Relaxed surfaces of Pd8In2Sb (P4/mmm)

Miller indices refer to the conventional cell with roughly a = 4.1 Å, c = 11.2 Å. A slab's termination, or an adsorbate's site, needn't be the most stable one. Unless it was free, the lattice is the bulk crystal's, which may come from another functional.

A (113) slab (10 In, 40 Pd and 5 Sb atoms), relaxed in r2SCAN:
55
Lattice="5.7214 0 0 2.8607 14.1831 0 0 0 23.6695" pbc="T T F"
Sb 5.721 12.492 7.118
Pd 1.427 0.58 7.22
Pd 4.294 0.58 7.22
In 2.861 2.969 7.264
Pd 5.721 2.97 7.345
Pd 1.432 5.386 7.407
Pd 4.29 5.386 7.407
Pd 2.861 7.81 7.447
In 5.721 7.788 7.373
Pd 4.332 10.234 7.431
Pd 7.11 10.234 7.431
Pd 4.305 12.925 9.347
Pd 7.138 12.925 9.347
Pd 2.861 1.203 9.537
In 5.721 1.196 9.518
Sb 2.861 10.763 9.489
Pd 1.436 3.641 9.622
Pd 4.286 3.641 9.622
In 2.861 6.061 9.686
Pd 5.721 6.087 9.687
Pd 4.279 8.526 9.71
Pd 7.164 8.526 9.71
Pd 4.296 11.202 11.661
Pd 7.147 11.202 11.661
Pd 2.861 13.644 11.725
In 5.721 13.641 11.714
Pd 1.43 1.899 11.835
Pd 4.291 1.899 11.835
Sb 5.721 8.99 11.835
Pd 2.861 4.336 11.944
In 5.721 4.339 11.955
Pd 1.426 6.778 12.009
Pd 4.296 6.778 12.009
Pd 1.425 0.157 14.048
Pd 4.296 0.157 14.048
Pd 4.279 9.455 13.96
Pd 7.164 9.455 13.96
In 2.861 11.92 13.984
Pd 5.721 11.893 13.983
Pd 5.721 2.595 14.133
In 2.861 2.601 14.152
Sb 2.861 7.217 14.18
Pd 1.417 5.056 14.322
Pd 4.305 5.056 14.322
Pd 4.332 7.747 16.238
Pd 7.11 7.747 16.238
Pd 2.861 10.17 16.222
Pd 2.861 0.827 16.324
In 5.721 10.192 16.297
Pd 4.29 12.595 16.262
Pd 7.153 12.595 16.262
In 5.721 0.829 16.405
Pd 1.434 3.218 16.45
Pd 4.288 3.218 16.45
Sb 5.721 5.488 16.552

A (001) slab (4 In, 16 Pd and 2 Sb atoms), relaxed in r2SCAN:
22
Lattice="5.7214 0 0 0 5.7214 0 0 0 25.6319" pbc="T T F"
Sb 0 0 7.402
Pd 1.484 1.484 8.912
Pd 4.238 1.484 8.912
Pd 1.484 4.238 8.912
Pd 4.238 4.238 8.912
Pd 0 0 10.82
In 2.861 0 10.829
In 0 2.861 10.829
Pd 2.861 2.861 10.908
Pd 1.43 1.43 12.816
Pd 4.291 1.43 12.816
Pd 1.43 4.291 12.816
Pd 4.291 4.291 12.816
Pd 0 0 14.724
In 2.861 0 14.803
In 0 2.861 14.803
Pd 2.861 2.861 14.812
Pd 1.377 1.377 16.72
Pd 4.345 1.377 16.72
Pd 1.377 4.345 16.72
Pd 4.345 4.345 16.72
Sb 2.861 2.861 18.23

A (112) slab (16 In, 64 Pd and 8 Sb atoms), relaxed in r2SCAN:
88
Lattice="11.4428 0 0 0 12.6587 0 0 0 24.5473" pbc="T T F"
Sb 0 12.524 7.24
Pd 4.355 10.314 7.741
Pd 7.087 10.314 7.741
Pd 1.425 10.408 7.71
Pd 10.017 10.408 7.71
In 0 8.053 8.112
In 5.721 7.98 8.156
Pd 2.85 8.051 8.197
Pd 8.593 8.051 8.197
Pd 1.425 5.707 8.57
Pd 4.283 5.694 8.594
Pd 7.16 5.694 8.594
Pd 10.018 5.707 8.57
In 2.858 3.322 8.823
In 8.585 3.322 8.823
Pd 0 3.312 8.853
Pd 5.721 3.366 8.945
Pd 1.438 0.938 9.119
Pd 10.005 0.938 9.119
Pd 4.336 0.989 9.217
Pd 7.107 0.989 9.217
Sb 2.941 11.465 9.559
Sb 8.501 11.465 9.559
Pd 4.275 9.245 10.302
Pd 7.168 9.245 10.302
Pd 1.459 9.285 10.261
Pd 9.984 9.285 10.261
In 2.86 6.825 10.706
Pd 5.721 6.825 10.73
In 8.583 6.825 10.706
Pd 0 6.851 10.669
Pd 1.434 4.396 11.014
Pd 10.008 4.396 11.014
Pd 4.275 4.397 11.06
Pd 7.168 4.397 11.06
In 0 1.985 11.321
Pd 2.855 1.984 11.36
In 5.721 1.991 11.409
Pd 8.588 1.984 11.36
Pd 1.44 12.204 11.651
Pd 4.297 12.192 11.712
Pd 7.146 12.192 11.712
Pd 10.003 12.204 11.651
Sb 0 10.085 12.252
Sb 5.721 10.06 12.295
Pd 1.424 7.954 12.836
Pd 10.018 7.954 12.836
Pd 4.282 7.942 12.896
Pd 7.161 7.942 12.896
In 0 5.495 13.138
Pd 2.866 5.503 13.187
In 5.721 5.502 13.226
Pd 8.577 5.503 13.187
Pd 1.446 3.09 13.487
Pd 4.287 3.091 13.534
Pd 7.156 3.091 13.534
Pd 9.996 3.09 13.487
Pd 0 0.661 13.817
In 2.861 0.661 13.841
In 8.582 0.661 13.841
Pd 5.721 0.635 13.878
Pd 1.447 10.901 14.245
Pd 9.996 10.901 14.245
Pd 4.263 10.86 14.286
Pd 7.18 10.86 14.286
Sb 2.78 8.681 14.988
Sb 8.663 8.681 14.988
Pd 1.386 6.498 15.33
Pd 10.057 6.498 15.33
Pd 4.284 6.549 15.428
Pd 7.159 6.549 15.428
Pd 0 4.121 15.602
In 2.863 4.165 15.724
Pd 5.721 4.175 15.694
In 8.579 4.165 15.724
Pd 1.439 1.793 15.954
Pd 4.296 1.78 15.977
Pd 7.146 1.78 15.977
Pd 10.004 1.793 15.954
Pd 2.872 12.094 16.35
In 5.721 12.092 16.435
Pd 8.571 12.094 16.35
In 0 12.166 16.392
Pd 4.296 9.738 16.838
Pd 7.147 9.738 16.838
Pd 1.366 9.832 16.806
Pd 10.077 9.832 16.806
Sb 5.721 7.622 17.307

A (100) slab (6 In, 24 Pd and 3 Sb atoms), relaxed in r2SCAN with the first 11 atoms held:
33
Lattice="4.0456 0 0 0 11.2919 0 0 0 24.4541" pbc="T T F"
Sb 0 0 11.216
Pd 2.023 1.701 11.216
Pd 0 3.676 11.216
Pd 2.023 5.646 11.216
Pd 0 7.616 11.216
Pd 2.023 9.591 11.216
Pd 0 1.701 13.238
In 2.023 3.689 13.238
Pd 0 5.646 13.238
In 2.023 7.603 13.238
Pd 0 9.591 13.238
Sb 0 0 7.04
Pd 2.023 1.654 7.222
Pd 2.023 9.638 7.222
Pd 0 3.632 7.3
Pd 2.023 5.646 7.297
Pd 0 7.66 7.3
Pd 0 1.624 9.183
In 2.023 3.657 9.194
Pd 0 5.646 9.214
In 2.023 7.634 9.194
Pd 0 9.668 9.183
Pd 0 3.693 15.206
Pd 2.023 5.646 15.238
Pd 0 7.599 15.206
Pd 2.023 1.684 15.256
Pd 2.023 9.608 15.256
Sb 0 0 15.388
Pd 0 1.904 17.243
In 2.023 3.725 17.241
Pd 0 5.646 17.205
In 2.023 7.567 17.241
Pd 0 9.388 17.243
